Relaxed structures from a DFT study of MoOBr4 adsorbed on Mo(321)

They can include metastable forms and reference structures, such as a clean host or a free molecule. Learned potentials proposed many of the starting structures, and made any amorphous part.

A slab (Br4Mo67O), relaxed in rev-vdW-DF2 with the first 30 atoms held:
72
Lattice="9.9571 0 0 -1.9914 11.1768 0 0 0 25" pbc="T T F"
Mo 0 0 6
Mo 7.966 1.863 6
Mo 5.974 3.726 6
Mo 3.983 5.588 6
Mo 1.991 7.451 6
Mo 0 9.314 6
Mo 2.987 0.532 6.841
Mo 0.996 2.395 6.841
Mo 8.961 4.258 6.841
Mo 6.97 6.121 6.841
Mo 4.978 7.983 6.841
Mo 2.987 9.846 6.841
Mo 5.974 1.065 7.683
Mo 3.983 2.927 7.683
Mo 1.991 4.79 7.683
Mo 0 6.653 7.683
Mo 7.966 8.516 7.683
Mo 5.974 10.379 7.683
Mo 8.961 1.597 8.525
Mo 6.97 3.46 8.525
Mo 4.978 5.322 8.525
Mo 2.987 7.185 8.525
Mo 0.996 9.048 8.525
Mo -0.996 10.911 8.525
Mo 3.983 0.266 9.366
Mo 1.991 2.129 9.366
Mo 0 3.992 9.366
Mo 7.966 5.854 9.366
Mo 5.974 7.717 9.366
Mo 3.983 9.58 9.366
Mo 6.989 0.796 10.212
Mo 4.992 2.662 10.234
Mo 3.008 4.516 10.22
Mo 1.022 6.376 10.219
Mo -0.983 8.241 10.205
Mo 6.984 10.111 10.205
Mo 5.998 5.051 11.05
Mo 0.035 1.317 11.063
Mo 8.011 3.166 11.067
Mo 4.017 6.894 11.064
Mo 2.023 8.765 11.055
Mo 0.033 10.621 11.065
Mo 3.006 1.837 11.923
Mo 1.032 3.718 11.902
Mo -0.961 5.598 11.92
Mo 6.992 7.449 11.894
Mo 4.989 9.28 11.856
Mo 3.022 11.15 11.897
Mo 2.01 6.126 12.737
Mo 0.051 7.952 12.732
Mo 7.984 0.463 12.761
Mo 5.975 2.341 12.755
Mo 4.012 4.252 12.764
Mo 7.971 9.83 12.751
Mo 0.949 1.088 13.488
Mo 8.973 2.868 13.512
Mo 6.967 4.814 13.457
Mo 2.98 8.56 13.465
Mo 0.951 10.388 13.482
Mo 5.023 6.685 13.624
Mo 3.927 1.493 14.221
Mo 3.968 10.838 14.232
Mo 1.954 3.482 14.253
Mo -0.071 5.281 14.308
Mo 8.031 7.342 14.34
Mo 5.953 9.055 14.313
Br 7.147 3.083 15.511
Br 3.938 5.098 15.518
O 8.78 6.001 15.812
Mo 6.783 5.694 15.863
Br 6.889 8.314 16.632
Br 6.287 5.136 18.276

A slab (Br4Mo67O), relaxed in rev-vdW-DF2 with the first 30 atoms held:
72
Lattice="9.9571 0 0 -1.9914 11.1768 0 0 0 25" pbc="T T F"
Mo 0 0 6
Mo 7.966 1.863 6
Mo 5.974 3.726 6
Mo 3.983 5.588 6
Mo 1.991 7.451 6
Mo 0 9.314 6
Mo 2.987 0.532 6.841
Mo 0.996 2.395 6.841
Mo 8.961 4.258 6.841
Mo 6.97 6.121 6.841
Mo 4.978 7.983 6.841
Mo 2.987 9.846 6.841
Mo 5.974 1.065 7.683
Mo 3.983 2.927 7.683
Mo 1.991 4.79 7.683
Mo 0 6.653 7.683
Mo 7.966 8.516 7.683
Mo 5.974 10.379 7.683
Mo 8.961 1.597 8.525
Mo 6.97 3.46 8.525
Mo 4.978 5.322 8.525
Mo 2.987 7.185 8.525
Mo 0.996 9.048 8.525
Mo -0.996 10.911 8.525
Mo 3.983 0.266 9.366
Mo 1.991 2.129 9.366
Mo 0 3.992 9.366
Mo 7.966 5.854 9.366
Mo 5.974 7.717 9.366
Mo 3.983 9.58 9.366
Mo 6.991 0.795 10.21
Mo 4.997 2.667 10.203
Mo 3.001 4.529 10.217
Mo 1.002 6.391 10.192
Mo -0.984 8.252 10.218
Mo 6.984 10.104 10.22
Mo 0.048 1.306 11.057
Mo 8.006 3.178 11.061
Mo 6.005 5.04 11.078
Mo 4.018 6.916 11.057
Mo 2.028 8.765 11.086
Mo 0.04 10.63 11.055
Mo 3.035 1.857 11.875
Mo 1.022 3.714 11.896
Mo -0.984 5.598 11.865
Mo 7.002 7.437 11.91
Mo 5.007 9.3 11.932
Mo 3 11.165 11.867
Mo 5.998 2.367 12.748
Mo 1.975 6.11 12.717
Mo 7.962 0.506 12.753
Mo 4.028 4.246 12.794
Mo 0.006 7.987 12.773
Mo 7.965 9.844 12.764
Mo 0.955 1.066 13.482
Mo 8.963 2.946 13.456
Mo 7.025 4.726 13.51
Mo 0.99 10.547 13.505
Mo 4.93 6.649 13.585
Mo 2.976 8.473 13.576
Mo 7.955 7.141 14.229
Mo 4.006 1.598 14.26
Mo 2.042 3.402 14.266
Mo 0.014 5.316 14.309
Mo 5.98 9.101 14.291
Mo 3.985 10.941 14.29
Mo 2.884 5.916 15.073
Br 0.884 8.751 15.332
O 1.34 4.684 15.668
Br 6.325 5.811 15.839
Br 5.179 10.254 16.486
Br 3.238 6.886 17.329

A slab (Br4Mo67O), relaxed in rev-vdW-DF2 with the first 30 atoms held:
72
Lattice="9.9571 0 0 -1.9914 11.1768 0 0 0 25" pbc="T T F"
Mo 0 0 6
Mo 7.966 1.863 6
Mo 5.974 3.726 6
Mo 3.983 5.588 6
Mo 1.991 7.451 6
Mo 0 9.314 6
Mo 2.987 0.532 6.841
Mo 0.996 2.395 6.841
Mo 8.961 4.258 6.841
Mo 6.97 6.121 6.841
Mo 4.978 7.983 6.841
Mo 2.987 9.846 6.841
Mo 5.974 1.065 7.683
Mo 3.983 2.927 7.683
Mo 1.991 4.79 7.683
Mo 0 6.653 7.683
Mo 7.966 8.516 7.683
Mo 5.974 10.379 7.683
Mo 8.961 1.597 8.525
Mo 6.97 3.46 8.525
Mo 4.978 5.322 8.525
Mo 2.987 7.185 8.525
Mo 0.996 9.048 8.525
Mo -0.996 10.911 8.525
Mo 3.983 0.266 9.366
Mo 1.991 2.129 9.366
Mo 0 3.992 9.366
Mo 7.966 5.854 9.366
Mo 5.974 7.717 9.366
Mo 3.983 9.58 9.366
Mo 6.987 0.796 10.216
Mo 4.996 2.659 10.218
Mo 2.989 4.532 10.209
Mo 1.023 6.386 10.221
Mo -0.979 8.243 10.223
Mo 6.989 10.104 10.219
Mo 5.975 5.059 10.986
Mo 0.023 1.319 11.068
Mo 8.013 3.172 11.065
Mo 4.03 6.907 11.07
Mo 2.033 8.766 11.068
Mo 0.041 10.617 11.066
Mo 2.982 1.858 11.855
Mo 1.022 3.717 11.906
Mo -0.93 5.603 11.906
Mo 6.979 7.436 11.938
Mo 4.99 9.304 11.859
Mo 3.013 11.172 11.906
Mo 5.949 2.36 12.737
Mo 3.987 4.224 12.723
Mo 7.979 0.509 12.772
Mo 2.047 6.114 12.769
Mo 0.039 7.944 12.77
Mo 7.961 9.814 12.751
Mo 6.938 4.778 13.385
Mo 1.002 1.091 13.451
Mo 3.021 8.573 13.474
Mo 0.964 10.405 13.458
Mo 8.953 2.904 13.583
Mo 5.029 6.719 13.6
Mo 2.005 3.446 14.234
Mo 3.938 1.606 14.289
Mo 0.013 5.296 14.286
Mo 4.011 10.85 14.278
Mo 8.026 7.299 14.432
Mo 5.996 9.128 14.361
Mo 7.147 5.064 15.666
O -1.05 5.995 15.832
Br 4.822 5.846 16.238
Br 8.437 2.898 16.256
Br 5.09 0.791 16.453
Br 7.322 8.822 16.509

A slab (Br4Mo67O), relaxed in rev-vdW-DF2 with the first 30 atoms held:
72
Lattice="9.9571 0 0 -1.9914 11.1768 0 0 0 25" pbc="T T F"
Mo 0 0 6
Mo 7.966 1.863 6
Mo 5.974 3.726 6
Mo 3.983 5.588 6
Mo 1.991 7.451 6
Mo 0 9.314 6
Mo 2.987 0.532 6.841
Mo 0.996 2.395 6.841
Mo 8.961 4.258 6.841
Mo 6.97 6.121 6.841
Mo 4.978 7.983 6.841
Mo 2.987 9.846 6.841
Mo 5.974 1.065 7.683
Mo 3.983 2.927 7.683
Mo 1.991 4.79 7.683
Mo 0 6.653 7.683
Mo 7.966 8.516 7.683
Mo 5.974 10.379 7.683
Mo 8.961 1.597 8.525
Mo 6.97 3.46 8.525
Mo 4.978 5.322 8.525
Mo 2.987 7.185 8.525
Mo 0.996 9.048 8.525
Mo -0.996 10.911 8.525
Mo 3.983 0.266 9.366
Mo 1.991 2.129 9.366
Mo 0 3.992 9.366
Mo 7.966 5.854 9.366
Mo 5.974 7.717 9.366
Mo 3.983 9.58 9.366
Mo 6.992 0.798 10.212
Mo 5.001 2.657 10.22
Mo 2.995 4.517 10.216
Mo 1.01 6.383 10.211
Mo -0.975 8.245 10.209
Mo 6.986 10.116 10.205
Mo 5.994 5.04 11.031
Mo 0.037 1.322 11.079
Mo 8.003 3.184 11.091
Mo 4.008 6.897 11.061
Mo 2.037 8.759 11.059
Mo 0.039 10.631 11.057
Mo 3.038 1.855 11.888
Mo 1.016 3.721 11.931
Mo -0.975 5.587 11.921
Mo 6.985 7.42 11.868
Mo 5.024 9.294 11.899
Mo 3.023 11.149 11.894
Mo 5.975 2.367 12.748
Mo 4.006 4.237 12.727
Mo 2.047 6.105 12.748
Mo 8.008 9.771 12.729
Mo 7.986 0.513 12.757
Mo 0.021 7.955 12.777
Mo 1.001 1.065 13.505
Mo 6.939 4.772 13.526
Mo 5.025 6.741 13.533
Mo 2.97 8.531 13.493
Mo 0.968 10.394 13.453
Mo 8.91 3.027 13.628
Mo 3.971 1.571 14.228
Mo 6.021 9.021 14.229
Mo 3.893 10.864 14.215
Mo 2.006 3.407 14.255
Mo 0.123 5.411 14.343
Mo 8 7.249 14.339
Br 9.037 0.885 15.287
Mo 8.032 4.53 15.822
Br 5.49 5.365 15.813
O -1.087 6.343 15.856
Br 0.772 3.995 16.545
Br 7.223 2.859 17.46
